Relaxed structures from a DFT study of these cases:
- the etch step (*Si)2GeF2 + F2(g) → (*Si)GeF3 + *SiF (F2 breaking the Ge-Si back bond; once the site has reacted with 1 F2) on Si0.5Ge0.5(100)-(2×1), with one F on each dimer atom
- the etch step F2(g) → F (on a further Ge and a further Ge) + F (on its neighbour Si), with the surface's Ge-Ge parted (the first reaction of F2 near the Ge-Si back bond of (*Si)2GeF2; once the site has reacted with 1 F2) on Si0.5Ge0.5(100)-(2×1), with one F on each dimer atom

They can include metastable forms and reference structures, such as a clean host or a free molecule. Learned potentials proposed many of the starting structures, and made any amorphous part.

A slab (F10Ge28H16Si28), relaxed in r2SCAN+rVV10 with the first 32 atoms held:
82
Lattice="11.0667 0 0 0 11.0667 0 0 0 22.5" pbc="T T F"
H 3.598 0.842 6.015
H 9.121 0.841 6.005
H 4.704 1.916 6.021
H 10.257 1.954 6.036
H 0.807 3.582 6.037
H 6.372 3.599 6.016
H 1.93 4.685 6.029
H 7.483 4.721 6.046
H 9.133 6.326 6.044
H 3.584 6.371 6
H 4.724 7.489 6.036
H 10.237 7.505 6.044
H 0.831 9.102 6.049
H 6.342 9.119 6.042
H 1.928 10.234 6.016
H 7.467 10.225 6.018
Ge 2.767 0 6.959
Ge 8.3 0 6.959
Si 0 2.767 6.959
Ge 5.533 2.767 6.959
Ge 2.767 5.533 6.959
Si 8.3 5.533 6.959
Si 0 8.3 6.959
Si 5.533 8.3 6.959
Si 1.383 1.383 8.343
Ge 6.917 1.383 8.343
Si 4.15 4.15 8.343
Ge 9.683 4.15 8.343
Si 1.383 6.917 8.343
Si 6.917 6.917 8.343
Ge 4.15 9.683 8.343
Ge 9.683 9.683 8.343
Si 2.73 2.803 9.676
Si 0.052 5.514 9.705
Ge 5.551 5.523 9.72
Ge 2.737 8.287 9.738
Si 8.256 8.307 9.687
Si 5.545 11.053 9.722
Ge 0.007 0.025 9.758
Ge 8.321 2.757 9.782
Ge 4.117 1.39 11.011
Ge 9.663 6.906 10.99
Si 1.374 4.127 11.123
Si 6.946 4.173 11.102
Si 1.382 9.684 11.098
Si 9.711 1.396 11.172
Ge 4.162 6.92 11.168
Ge 6.908 9.667 11.164
Ge 5.539 2.785 12.413
Si 8.316 5.563 12.408
Ge 11.026 8.293 12.43
Si 2.763 11.05 12.389
Si 0.024 2.738 12.518
Ge 8.342 0.03 12.594
Ge 2.754 5.506 12.569
Si 5.51 8.295 12.594
Si 1.425 1.312 13.817
Ge 9.66 4.174 13.831
Si 6.911 6.821 13.827
Si 4.117 9.763 13.842
Ge 1.338 6.961 13.93
Si 9.795 9.707 13.905
Ge 6.833 1.398 13.958
Ge 4.197 4.115 13.971
Si 5.008 0.43 15.136
Ge 3.274 2.16 15.095
Ge 7.768 3.318 15.126
Ge 8.173 8.417 15.098
Ge 2.269 8.892 15.095
Si 0.514 10.639 15.11
Si 6.033 5.082 15.15
Si 0.073 5.418 15.2
F 6.921 9.63 15.391
F 1.114 4.37 15.794
F 10.382 6.085 16.414
F 5.693 5.539 16.636
F 0.134 11.063 16.596
F 5.233 0.131 16.679
F 8.28 2.953 16.75
F 8.544 7.987 16.719
F 2.725 8.479 16.724
F 2.85 2.444 16.758

A slab (F10Ge28H16Si28), relaxed in r2SCAN+rVV10 with the first 32 atoms held:
82
Lattice="11.0667 0 0 0 11.0667 0 0 0 25" pbc="T T F"
H 3.598 0.842 6.015
H 9.121 0.841 6.005
H 4.704 1.916 6.021
H 10.257 1.954 6.036
H 0.807 3.582 6.037
H 6.372 3.599 6.016
H 1.93 4.685 6.029
H 7.483 4.721 6.046
H 9.133 6.326 6.044
H 3.584 6.371 6
H 4.724 7.489 6.036
H 10.237 7.505 6.044
H 0.831 9.102 6.049
H 6.342 9.119 6.042
H 1.928 10.234 6.016
H 7.467 10.225 6.018
Ge 2.767 0 6.959
Ge 8.3 0 6.959
Si 0 2.767 6.959
Ge 5.533 2.767 6.959
Ge 2.767 5.533 6.959
Si 8.3 5.533 6.959
Si 0 8.3 6.959
Si 5.533 8.3 6.959
Si 1.383 1.383 8.343
Ge 6.917 1.383 8.343
Si 4.15 4.15 8.343
Ge 9.683 4.15 8.343
Si 1.383 6.917 8.343
Si 6.917 6.917 8.343
Ge 4.15 9.683 8.343
Ge 9.683 9.683 8.343
Si 2.73 2.803 9.676
Si 0.052 5.514 9.705
Ge 5.551 5.523 9.72
Ge 2.736 8.287 9.738
Si 8.256 8.307 9.687
Si 5.545 11.053 9.722
Ge 0.007 0.025 9.758
Ge 8.321 2.757 9.782
Ge 4.117 1.39 11.011
Ge 9.662 6.906 10.99
Si 1.374 4.127 11.123
Si 6.945 4.173 11.102
Si 1.381 9.684 11.098
Si 9.711 1.396 11.172
Ge 4.162 6.92 11.168
Ge 6.908 9.667 11.164
Ge 5.539 2.785 12.413
Si 8.316 5.563 12.408
Ge 11.026 8.293 12.43
Si 2.763 11.049 12.389
Si 0.024 2.738 12.518
Ge 8.342 0.03 12.594
Ge 2.754 5.507 12.57
Si 5.51 8.294 12.594
Si 1.426 1.312 13.816
Ge 9.66 4.174 13.831
Si 6.911 6.821 13.827
Si 4.117 9.763 13.842
Ge 1.338 6.962 13.93
Si 9.795 9.708 13.905
Ge 6.833 1.398 13.958
Ge 4.197 4.116 13.972
Si 5.008 0.431 15.136
Ge 3.274 2.16 15.095
Ge 7.767 3.318 15.126
Ge 8.173 8.417 15.098
Ge 2.269 8.893 15.095
Si 0.515 10.639 15.109
Si 6.034 5.081 15.151
Si 0.074 5.416 15.2
F 6.921 9.629 15.393
F 1.116 4.37 15.794
F 10.383 6.083 16.414
F 5.695 5.538 16.637
F 0.135 11.063 16.596
F 5.233 0.132 16.679
F 8.277 2.954 16.75
F 8.545 7.988 16.72
F 2.724 8.48 16.725
F 2.848 2.443 16.758

A slab (F12Ge28H16Si28), relaxed in r2SCAN+rVV10 with the first 32 atoms held:
84
Lattice="11.0667 0 0 0 11.0667 0 0 0 25" pbc="T T F"
H 3.598 0.842 6.015
H 9.121 0.841 6.005
H 4.704 1.916 6.021
H 10.257 1.954 6.036
H 0.807 3.582 6.037
H 6.372 3.599 6.016
H 1.93 4.685 6.029
H 7.483 4.721 6.046
H 9.133 6.326 6.044
H 3.584 6.371 6
H 4.724 7.489 6.036
H 10.237 7.505 6.044
H 0.831 9.102 6.049
H 6.342 9.119 6.042
H 1.928 10.234 6.016
H 7.467 10.225 6.018
Ge 2.767 0 6.959
Ge 8.3 0 6.959
Si 0 2.767 6.959
Ge 5.533 2.767 6.959
Ge 2.767 5.533 6.959
Si 8.3 5.533 6.959
Si 0 8.3 6.959
Si 5.533 8.3 6.959
Si 1.383 1.383 8.343
Ge 6.917 1.383 8.343
Si 4.15 4.15 8.343
Ge 9.683 4.15 8.343
Si 1.383 6.917 8.343
Si 6.917 6.917 8.343
Ge 4.15 9.683 8.343
Ge 9.683 9.683 8.343
Si 2.719 2.808 9.676
Si 0.042 5.517 9.71
Ge 5.559 5.521 9.725
Si 8.262 8.293 9.69
Si 5.545 11.042 9.711
Ge 0.018 0.021 9.757
Ge 8.317 2.782 9.763
Ge 2.736 8.283 9.759
Ge 4.103 1.367 10.979
Ge 9.65 6.892 11.022
Si 9.752 1.467 11.117
Si 1.366 4.141 11.131
Si 6.952 4.175 11.118
Si 1.344 9.652 11.13
Ge 6.925 9.671 11.15
Ge 4.188 6.916 11.189
Ge 5.522 2.757 12.369
Si 2.761 11.027 12.369
Ge 8.367 0.115 12.462
Si 8.331 5.536 12.468
Ge 10.958 8.283 12.512
Si 0.026 2.764 12.554
Ge 2.736 5.522 12.569
Si 5.545 8.307 12.622
Si 1.43 1.276 13.799
Si 4.097 9.732 13.831
Ge 6.846 1.38 13.883
Ge 4.126 4.025 13.905
Ge 9.656 4.168 13.945
Si 6.84 6.735 13.857
Si 9.732 9.86 13.856
Ge 1.314 6.936 13.98
F 8.457 9.406 14.793
Si 5.055 0.38 15.08
Ge 3.289 2.077 15.084
Ge 7.709 3.27 15.139
Si 5.912 4.958 15.101
Ge 2.242 8.886 15.105
Si 0.493 10.64 15.106
Si 0.226 5.286 15.292
F 1.336 4.125 15.367
F 9.859 7.536 15.552
Ge 8.128 7.3 15.791
F 5.489 5.479 16.548
F 0.131 0.021 16.59
F 8.266 5.751 16.582
F 5.453 11.024 16.561
F 2.729 8.526 16.737
F 2.912 2.375 16.755
F 8.134 2.788 16.751
F 11.005 5.58 16.808
F 7.66 8.325 17.065

A slab (F12Ge28H16Si28), relaxed in r2SCAN+rVV10 with the first 32 atoms held:
84
Lattice="11.0667 0 0 0 11.0667 0 0 0 25" pbc="T T F"
H 3.598 0.842 6.015
H 9.121 0.841 6.005
H 4.704 1.916 6.021
H 10.257 1.954 6.036
H 0.807 3.582 6.037
H 6.372 3.599 6.016
H 1.93 4.685 6.029
H 7.483 4.721 6.046
H 9.133 6.326 6.044
H 3.584 6.371 6
H 4.724 7.489 6.036
H 10.237 7.505 6.044
H 0.831 9.102 6.049
H 6.342 9.119 6.042
H 1.928 10.234 6.016
H 7.467 10.225 6.018
Ge 2.767 0 6.959
Ge 8.3 0 6.959
Si 0 2.767 6.959
Ge 5.533 2.767 6.959
Ge 2.767 5.533 6.959
Si 8.3 5.533 6.959
Si 0 8.3 6.959
Si 5.533 8.3 6.959
Si 1.383 1.383 8.343
Ge 6.917 1.383 8.343
Si 4.15 4.15 8.343
Ge 9.683 4.15 8.343
Si 1.383 6.917 8.343
Si 6.917 6.917 8.343
Ge 4.15 9.683 8.343
Ge 9.683 9.683 8.343
Si 2.73 2.801 9.676
Si 0.049 5.514 9.704
Ge 5.551 5.525 9.722
Ge 2.743 8.285 9.739
Si 8.253 8.306 9.687
Si 5.543 11.05 9.722
Ge 0.009 0.025 9.756
Ge 8.319 2.764 9.782
Ge 4.116 1.384 11.011
Ge 9.654 6.901 10.99
Si 1.375 4.13 11.12
Si 6.945 4.179 11.107
Si 1.389 9.684 11.094
Si 9.711 1.399 11.163
Ge 4.167 6.921 11.178
Ge 6.901 9.662 11.166
Ge 5.537 2.783 12.406
Si 8.308 5.57 12.426
Ge 11.03 8.289 12.411
Si 2.766 11.044 12.397
Si 0.026 2.739 12.509
Ge 8.336 0.036 12.574
Ge 2.752 5.507 12.572
Si 5.514 8.291 12.619
Si 1.429 1.321 13.812
Ge 9.661 4.165 13.824
Ge 6.829 1.392 13.946
Si 6.915 6.825 13.876
Ge 1.325 6.959 13.926
Si 9.8 9.717 13.863
Si 4.111 9.755 13.867
Ge 4.2 4.113 13.965
Si 5.011 0.431 15.143
Ge 3.276 2.163 15.097
Ge 7.775 3.299 15.117
Ge 8.205 8.449 15.096
Ge 2.229 8.901 15.088
Si 0.494 10.655 15.088
Si 6.036 5.053 15.164
Si 0.06 5.415 15.198
F 6.976 9.692 15.355
F 1.108 4.382 15.805
F 10.348 6.075 16.403
F 0.101 0.002 16.573
F 5.254 0.141 16.685
F 8.287 2.931 16.74
F 5.681 5.423 16.669
F 8.679 8.11 16.716
F 2.846 2.451 16.757
F 2.57 8.495 16.753
F 4.872 8.183 17.179
F 6.247 8.041 17.454

A slab (F12Ge28H16Si28), relaxed in r2SCAN+rVV10 with the first 32 atoms held:
84
Lattice="11.0667 0 0 0 11.0667 0 0 0 25" pbc="T T F"
H 3.598 0.842 6.015
H 9.121 0.841 6.005
H 4.704 1.916 6.021
H 10.257 1.954 6.036
H 0.807 3.582 6.037
H 6.372 3.599 6.016
H 1.93 4.685 6.029
H 7.483 4.721 6.046
H 9.133 6.326 6.044
H 3.584 6.371 6
H 4.724 7.489 6.036
H 10.237 7.505 6.044
H 0.831 9.102 6.049
H 6.342 9.119 6.042
H 1.928 10.234 6.016
H 7.467 10.225 6.018
Ge 2.767 0 6.959
Ge 8.3 0 6.959
Si 0 2.767 6.959
Ge 5.533 2.767 6.959
Ge 2.767 5.533 6.959
Si 8.3 5.533 6.959
Si 0 8.3 6.959
Si 5.533 8.3 6.959
Si 1.383 1.383 8.343
Ge 6.917 1.383 8.343
Si 4.15 4.15 8.343
Ge 9.683 4.15 8.343
Si 1.383 6.917 8.343
Si 6.917 6.917 8.343
Ge 4.15 9.683 8.343
Ge 9.683 9.683 8.343
Si 2.732 2.802 9.675
Si 0.051 5.516 9.705
Ge 5.552 5.521 9.719
Ge 2.735 8.288 9.739
Si 8.258 8.308 9.687
Si 5.548 11.052 9.722
Ge 0.003 0.027 9.757
Ge 8.32 2.756 9.784
Ge 4.124 1.392 11.009
Ge 9.663 6.909 10.993
Si 1.373 4.125 11.118
Si 6.944 4.171 11.105
Si 1.374 9.684 11.095
Si 9.705 1.392 11.177
Ge 4.166 6.921 11.164
Ge 6.916 9.671 11.167
Ge 5.545 2.779 12.424
Si 8.317 5.562 12.406
Ge 11.019 8.3 12.439
Si 2.761 11.051 12.375
Si 0.021 2.737 12.513
Ge 8.343 0.031 12.616
Ge 2.756 5.503 12.558
Si 5.519 8.293 12.587
Si 1.425 1.311 13.803
Ge 9.659 4.17 13.825
Si 6.917 6.821 13.827
Si 4.119 9.763 13.817
Ge 1.343 6.954 13.915
Si 9.797 9.709 13.937
Ge 6.834 1.398 13.99
Ge 4.195 4.118 13.967
Si 4.982 0.427 15.131
Ge 3.262 2.169 15.087
Ge 7.768 3.333 15.136
Si 6.028 5.088 15.147
Ge 8.154 8.425 15.118
Ge 2.288 8.877 15.074
Si 0.549 10.628 15.105
Si 0.038 5.454 15.191
F 6.863 9.622 15.303
F 1.038 4.443 15.899
F 10.277 6.204 16.314
F 5.688 5.546 16.633
F 0.256 11.05 16.614
F 5.137 0.09 16.678
F 2.824 2.46 16.745
F 2.745 8.469 16.704
F 8.294 3.048 16.77
F 8.433 8.068 16.774
F 8.938 0.201 17.064
F 7.575 0.304 17.38

A slab (F12Ge28H16Si28), relaxed in r2SCAN+rVV10 with the first 32 atoms held:
84
Lattice="11.0667 0 0 0 11.0667 0 0 0 25" pbc="T T F"
H 3.598 0.842 6.015
H 9.121 0.841 6.005
H 4.704 1.916 6.021
H 10.257 1.954 6.036
H 0.807 3.582 6.037
H 6.372 3.599 6.016
H 1.93 4.685 6.029
H 7.483 4.721 6.046
H 9.133 6.326 6.044
H 3.584 6.371 6
H 4.724 7.489 6.036
H 10.237 7.505 6.044
H 0.831 9.102 6.049
H 6.342 9.119 6.042
H 1.928 10.234 6.016
H 7.467 10.225 6.018
Ge 2.767 0 6.959
Ge 8.3 0 6.959
Si 0 2.767 6.959
Ge 5.533 2.767 6.959
Ge 2.767 5.533 6.959
Si 8.3 5.533 6.959
Si 0 8.3 6.959
Si 5.533 8.3 6.959
Si 1.383 1.383 8.343
Ge 6.917 1.383 8.343
Si 4.15 4.15 8.343
Ge 9.683 4.15 8.343
Si 1.383 6.917 8.343
Si 6.917 6.917 8.343
Ge 4.15 9.683 8.343
Ge 9.683 9.683 8.343
Si 2.73 2.801 9.676
Si 0.049 5.514 9.704
Ge 5.551 5.524 9.723
Ge 2.743 8.285 9.738
Si 8.253 8.306 9.687
Si 5.543 11.05 9.721
Ge 0.01 0.025 9.757
Ge 8.32 2.763 9.782
Ge 4.116 1.384 11.01
Ge 9.654 6.901 10.991
Si 1.375 4.13 11.121
Si 6.946 4.178 11.107
Si 1.39 9.683 11.094
Si 9.712 1.4 11.163
Ge 4.166 6.92 11.177
Ge 6.901 9.662 11.165
Ge 5.537 2.782 12.406
Si 8.308 5.57 12.426
Ge 11.031 8.289 12.411
Si 2.767 11.044 12.397
Si 0.026 2.74 12.511
Ge 8.337 0.036 12.573
Ge 2.751 5.508 12.573
Si 5.513 8.29 12.616
Si 1.43 1.32 13.812
Ge 9.66 4.168 13.827
Ge 6.83 1.391 13.946
Si 6.912 6.826 13.873
Ge 1.324 6.96 13.929
Si 9.801 9.718 13.861
Si 4.113 9.755 13.866
Ge 4.2 4.112 13.964
Si 5.013 0.43 15.142
Ge 3.279 2.16 15.096
Ge 7.774 3.299 15.118
Ge 8.208 8.444 15.089
Ge 2.233 8.902 15.089
Si 0.496 10.654 15.088
Si 6.036 5.053 15.162
Si 0.075 5.402 15.202
F 6.986 9.687 15.379
F 1.138 4.356 15.761
F 10.396 6.031 16.442
F 0.101 0 16.573
F 5.254 0.14 16.685
F 8.283 2.931 16.741
F 5.68 5.42 16.667
F 8.702 8.069 16.695
F 2.853 2.444 16.759
F 2.585 8.497 16.752
F 4.892 8.18 17.185
F 6.263 8.025 17.467

A slab (F12Ge28H16Si28), relaxed in r2SCAN+rVV10 with the first 32 atoms held:
84
Lattice="11.0667 0 0 0 11.0667 0 0 0 25" pbc="T T F"
H 3.598 0.842 6.015
H 9.121 0.841 6.005
H 4.704 1.916 6.021
H 10.257 1.954 6.036
H 0.807 3.582 6.037
H 6.372 3.599 6.016
H 1.93 4.685 6.029
H 7.483 4.721 6.046
H 9.133 6.326 6.044
H 3.584 6.371 6
H 4.724 7.489 6.036
H 10.237 7.505 6.044
H 0.831 9.102 6.049
H 6.342 9.119 6.042
H 1.928 10.234 6.016
H 7.467 10.225 6.018
Ge 2.767 0 6.959
Ge 8.3 0 6.959
Si 0 2.767 6.959
Ge 5.533 2.767 6.959
Ge 2.767 5.533 6.959
Si 8.3 5.533 6.959
Si 0 8.3 6.959
Si 5.533 8.3 6.959
Si 1.383 1.383 8.343
Ge 6.917 1.383 8.343
Si 4.15 4.15 8.343
Ge 9.683 4.15 8.343
Si 1.383 6.917 8.343
Si 6.917 6.917 8.343
Ge 4.15 9.683 8.343
Ge 9.683 9.683 8.343
Si 2.728 2.806 9.676
Si 0.051 5.521 9.703
Ge 5.541 5.527 9.715
Si 8.259 8.308 9.686
Si 5.549 11.051 9.72
Ge 0.012 0.02 9.765
Ge 8.33 2.741 9.758
Ge 2.734 8.289 9.766
Ge 4.105 1.373 11
Si 6.912 4.114 11.045
Ge 9.64 6.888 10.994
Si 1.381 4.148 11.121
Si 1.342 9.665 11.142
Si 9.734 1.423 11.164
Ge 4.197 6.938 11.202
Ge 6.931 9.685 11.165
Si 8.277 5.475 12.325
Ge 5.524 2.761 12.405
Si 2.762 11.041 12.391
Si 0.037 2.771 12.524
Ge 10.966 8.256 12.495
Ge 8.35 0.085 12.578
Ge 2.751 5.532 12.577
Si 5.58 8.316 12.635
Si 1.493 1.384 13.8
Ge 9.644 4.19 13.823
Si 6.967 6.753 13.781
Si 4.142 9.774 13.841
Ge 4.22 4.145 13.947
Si 9.844 9.839 13.906
Ge 6.842 1.42 13.974
Ge 1.333 6.962 13.971
F 8.223 7.36 14.647
Si 5.016 0.444 15.144
Ge 3.32 2.21 15.097
Ge 7.771 3.335 15.149
Si 6.039 5.091 15.147
Ge 2.291 8.915 15.085
Si 0.605 10.722 15.069
Si 11.054 5.48 15.232
F 6.74 9.271 15.423
Ge 8.431 9.558 15.799
F 0.966 4.431 15.92
F 8.276 0.123 16.366
F 10.246 6.224 16.367
F 0.192 0.004 16.57
F 5.676 5.564 16.622
F 5.255 0.117 16.678
F 2.857 2.507 16.747
F 2.717 8.532 16.729
F 8.293 3.046 16.778
F 8.725 8.618 17.185
